Relaxed crystal structures

La4ON2 (R-3m), relaxed in rev-vdW-DF2:
{"group": "R-3m", "cell": {"a": 3.653, "c": 37.908}, "sites": [["La", "6c", 0, 0, 0.1169], ["La", "6c", 0, 0, 0.2926], ["O", "3a", 0, 0, 0], ["N", "6c", 0, 0, 0.4136]]}

LaGeSb (Cmcm), relaxed in rev-vdW-DF2:
{"group": "Cmcm", "cell": {"a": 4.441, "b": 17.501, "c": 4.158}, "sites": [["La", "4c", 0, 0.1007, 0.25], ["Ge", "4c", 0, 0.4545, 0.25], ["Sb", "4c", 0, 0.7479, 0.25]]}

La4ZnTe3 (Cmmm), relaxed in rev-vdW-DF2:
{"group": "Cmmm", "cell": {"a": 9.224, "b": 12.818, "c": 4.426}, "sites": [["La", "4g", 0.2609, 0, 0], ["La", "4j", 0, 0.2548, 0.5], ["Zn", "2c", 0.5, 0, 0.5], ["Te", "2d", 0, 0, 0.5], ["Te", "4e", 0.25, 0.25, 0]]}

La2O (P4/mmm), relaxed in rev-vdW-DF2:
{"group": "P4/mmm", "cell": {"a": 3.644, "c": 5.102}, "sites": [["La", "1a", 0, 0, 0], ["La", "1d", 0.5, 0.5, 0.5], ["O", "1b", 0, 0, 0.5]]}

La2O (R-3m), relaxed in rev-vdW-DF2:
{"group": "R-3m", "cell": {"a": 3.737, "c": 18.711}, "sites": [["La", "6c", 0, 0, 0.2599], ["O", "3a", 0, 0, 0]]}

La2C (R-3m), no spin, relaxed in rev-vdW-DF2:
{"group": "R-3m", "cell": {"a": 3.7, "c": 20.507}, "sites": [["La", "6c", 0, 0, 0.2627], ["C", "3a", 0, 0, 0]]}

La2C (P4/mmm), no spin, relaxed in rev-vdW-DF2:
{"group": "P4/mmm", "cell": {"a": 3.848, "c": 5.207}, "sites": [["La", "1a", 0, 0, 0], ["La", "1d", 0.5, 0.5, 0.5], ["C", "1b", 0, 0, 0.5]]}

LaNbSi (P4/nmm), relaxed in rev-vdW-DF2:
{"group": "P4/nmm", "origin": 2, "cell": {"a": 4.038, "c": 8.32}, "sites": [["La", "2c", 0.25, 0.25, 0.3543], ["Nb", "2a", 0.75, 0.25, 0], ["Si", "2c", 0.25, 0.25, 0.783]]}

LaGeBi (Cmcm), relaxed in rev-vdW-DF2:
{"group": "Cmcm", "cell": {"a": 4.573, "b": 17.529, "c": 4.233}, "sites": [["La", "4c", 0, 0.0965, 0.25], ["Ge", "4c", 0, 0.4539, 0.25], ["Bi", "4c", 0, 0.7471, 0.25]]}

LaGeBi (Cmcm), relaxed in LDA:
{"group": "Cmcm", "cell": {"a": 4.499, "b": 17.243, "c": 4.155}, "sites": [["La", "4c", 0, 0.0966, 0.25], ["Ge", "4c", 0, 0.4544, 0.25], ["Bi", "4c", 0, 0.7467, 0.25]]}

La4ZnTe3 (R-3m), relaxed in rev-vdW-DF2:
{"group": "R-3m", "cell": {"a": 4.471, "c": 45.34}, "sites": [["Zn", "3a", 0, 0, 0], ["La", "6c", 0, 0, 0.1236], ["Te", "6c", 0, 0, 0.2512], ["La", "6c", 0, 0, 0.3735], ["Te", "3b", 0, 0, 0.5]]}
